Relaxed structures: Ti4GaGe7

One point defect at a time was put into Ti4GaGe7: Ti vacancy (next to 10 Ge); Ga-on-Ge antisite (site 5 of 5). The perfect cell has 48 atoms. Its lattice was held, and the atoms relaxed.

A neutral Ti vacancy (next to 10 Ge) in Ti4GaGe7 (C2), 48-atom cell, relaxed in r2SCAN:
47
Lattice="0 7.3248 0 -7.3248 0 0 -1.8312 -1.8312 14.261" pbc="T T T"
Ga -7.325 -0.001 0.014
Ga -3.662 0 0.003
Ge -5.494 1.832 0.015
Ge -1.831 1.833 0.016
Ga -7.325 3.662 0.016
Ge -5.495 5.492 0.014
Ge -1.831 5.492 0.02
Ti -5.527 0.001 2.135
Ti -1.797 0 2.137
Ti -5.461 3.662 2.106
Ti -1.863 3.663 2.107
Ge -3.662 1.809 2.654
Ge -7.325 1.879 2.706
Ge -7.324 5.446 2.707
Ge -3.664 5.516 2.655
Ge -5.442 1.762 4.442
Ge -1.882 1.763 4.443
Ge -5.442 5.564 4.446
Ge -1.883 5.563 4.445
Ti -7.325 3.661 5.022
Ti -7.325 0 5.05
Ti -3.664 3.662 5.068
Ge -5.475 -0.001 7.066
Ge -1.851 0 7.063
Ge -7.325 1.833 7.134
Ge -3.663 1.823 7.077
Ge -5.5 3.662 7.132
Ge -1.826 3.662 7.131
Ge -7.325 5.492 7.134
Ge -3.661 5.501 7.076
Ti -5.488 1.823 9.189
Ti -1.837 1.823 9.186
Ti -5.488 5.502 9.187
Ti -1.837 5.502 9.184
Ge -7.326 -0.001 9.812
Ge -3.662 0 9.835
Ge -7.326 3.663 9.83
Ge -3.662 3.663 9.821
Ge -7.325 1.829 11.634
Ge -3.661 1.834 11.642
Ge -7.325 5.496 11.636
Ge -3.661 5.491 11.644
Ti -5.493 -0.002 12.138
Ti -1.832 -0.002 12.143
Ti -5.491 3.665 12.137
Ti -1.833 3.665 12.141
Ga -5.494 1.831 14.234

A neutral Ti vacancy (next to 10 Ge) in Ti4GaGe7 (C2), 48-atom cell, relaxed in PBEsol:
47
Lattice="0 7.297 0 -7.297 0 0 -1.8243 -1.8243 14.0581" pbc="T T T"
Ga -7.297 -0.001 0.014
Ga -3.648 0 -0.001
Ge -5.474 1.826 0.014
Ge -1.822 1.827 0.016
Ga -7.297 3.648 0.019
Ge -5.475 5.471 0.013
Ge -1.823 5.471 0.02
Ti -5.507 0.001 2.117
Ti -1.789 0 2.119
Ti -5.444 3.648 2.094
Ti -1.853 3.649 2.095
Ge -3.648 1.802 2.587
Ge -3.65 5.495 2.589
Ge -7.297 1.868 2.662
Ge -7.296 5.429 2.663
Ge -5.41 1.745 4.408
Ge -1.886 1.747 4.409
Ge -5.41 5.552 4.412
Ge -1.887 5.551 4.411
Ti -7.297 3.647 4.937
Ti -7.297 0 4.965
Ti -3.65 3.648 4.983
Ge -5.455 -0.001 6.967
Ge -1.843 0 6.964
Ge -7.297 1.825 7.03
Ge -3.649 1.818 6.974
Ge -5.481 3.648 7.026
Ge -1.817 3.648 7.025
Ge -7.297 5.472 7.029
Ge -3.648 5.479 6.973
Ti -5.468 1.815 9.069
Ti -1.829 1.816 9.066
Ti -5.467 5.482 9.067
Ti -1.83 5.482 9.063
Ge -7.298 -0.001 9.651
Ge -3.648 0 9.676
Ge -7.298 3.649 9.666
Ge -3.648 3.649 9.656
Ge -7.298 1.822 11.483
Ge -3.647 1.827 11.492
Ge -7.297 5.475 11.485
Ge -3.647 5.47 11.494
Ti -5.472 -0.002 11.95
Ti -5.47 3.651 11.946
Ti -1.825 -0.002 11.955
Ti -1.827 3.651 11.951
Ga -5.473 1.824 14.033

A neutral Ga-on-Ge antisite (site 5 of 5) in Ti4GaGe7 (C2), 48-atom cell, relaxed in r2SCAN:
48
Lattice="0 7.3248 0 -7.3248 0 0 -1.8312 -1.8312 14.261" pbc="T T T"
Ga -3.662 0.005 0.034
Ga 0 -0.001 0
Ge -5.493 1.831 0.018
Ge -1.831 1.831 0.017
Ga -3.662 3.658 0.034
Ga 0 3.663 0
Ge -5.492 5.493 0.004
Ge -1.833 5.494 0.004
Ti -5.516 -0.023 2.123
Ti -1.809 -0.023 2.123
Ti -5.516 3.685 2.123
Ti -1.809 3.685 2.123
Ga -3.662 1.831 2.549
Ge -7.325 1.831 2.615
Ge -7.325 5.493 2.602
Ge -3.662 5.493 2.642
Ge -5.464 1.831 4.337
Ge -1.861 1.831 4.337
Ge -5.506 5.494 4.418
Ge -1.819 5.494 4.418
Ti -7.325 0.012 5.068
Ti -3.662 -0.011 5.068
Ti -7.325 3.65 5.068
Ti -3.663 3.673 5.068
Ge -5.494 0.003 7.124
Ge -1.831 0.003 7.125
Ge -7.325 1.831 7.124
Ge -3.663 1.831 7.125
Ge -5.495 3.659 7.124
Ge -1.831 3.66 7.124
Ge -7.325 5.494 7.132
Ge -3.663 5.494 7.13
Ti -5.493 1.83 9.194
Ti -1.832 1.831 9.194
Ti -5.494 5.494 9.193
Ti -1.831 5.493 9.194
Ge -7.325 0 9.856
Ge -3.664 0 9.856
Ge -7.324 3.662 9.855
Ge -3.664 3.662 9.855
Ge -7.322 1.831 11.655
Ge -3.664 1.831 11.655
Ge -7.322 5.494 11.655
Ge -3.664 5.494 11.654
Ti -1.831 0 12.145
Ti -1.831 3.662 12.143
Ti -5.493 0.001 12.161
Ti -5.493 3.662 12.154

A neutral Ga-on-Ge antisite (site 5 of 5) in Ti4GaGe7 (C2), 48-atom cell, relaxed in PBEsol:
48
Lattice="0 7.297 0 -7.297 0 0 -1.8243 -1.8243 14.0581" pbc="T T T"
Ga -3.648 0.004 0.032
Ga 0 0 -0.001
Ge -5.472 1.824 0.017
Ge -1.824 1.824 0.016
Ga -3.648 3.644 0.032
Ga 0 3.649 -0.001
Ge -5.472 5.473 0.004
Ge -1.825 5.473 0.003
Ti -5.494 -0.022 2.107
Ti -1.803 -0.022 2.107
Ti -5.494 3.67 2.107
Ti -1.803 3.67 2.107
Ga -3.648 1.824 2.509
Ge -7.297 5.472 2.55
Ge -7.297 1.824 2.561
Ge -3.648 5.472 2.585
Ge -5.446 1.824 4.303
Ge -1.851 1.824 4.303
Ge -5.484 5.473 4.375
Ge -1.813 5.473 4.375
Ti -7.297 0.013 4.984
Ti -3.649 -0.01 4.986
Ti -7.297 3.635 4.984
Ti -3.649 3.659 4.986
Ge -5.474 0.003 7.023
Ge -1.825 0.004 7.024
Ge -7.298 1.824 7.024
Ge -3.649 1.824 7.024
Ge -5.474 3.646 7.023
Ge -1.825 3.646 7.024
Ge -7.298 5.473 7.029
Ge -3.649 5.473 7.029
Ti -5.472 1.823 9.076
Ti -1.825 1.824 9.076
Ti -5.474 5.473 9.075
Ti -1.824 5.472 9.076
Ge -7.297 0 9.693
Ge -3.65 0 9.693
Ge -7.296 3.648 9.692
Ge -3.65 3.649 9.692
Ge -7.294 1.824 11.505
Ge -3.65 1.824 11.504
Ge -7.294 5.474 11.504
Ge -3.65 5.474 11.504
Ti -5.473 0 11.971
Ti -1.824 0 11.956
Ti -5.472 3.648 11.964
Ti -1.824 3.648 11.954
